Relaxed crystal structures

ThHfPd6 (P63/mmc), relaxed in r2SCAN:
{"group": "P6_3/mmc", "cell": {"a": 5.754, "c": 9.572}, "sites": [["Th", "2a", 0, 0, 0], ["Hf", "2c", "1/3", "2/3", 0.25], ["Pd", "6g", 0.5, 0, 0], ["Pd", "6h", 0.8255, 0.651, 0.25]]}

ThPd3 (R-3m), relaxed in r2SCAN:
{"group": "R-3m", "cell": {"a": 5.863, "c": 22.39}, "sites": [["Th", "3a", 0, 0, 0], ["Th", "6c", 0, 0, 0.2204], ["Pd", "9e", 0.5, 0, 0], ["Pd", "18h", 0.4927, 0.5073, 0.2231]]}
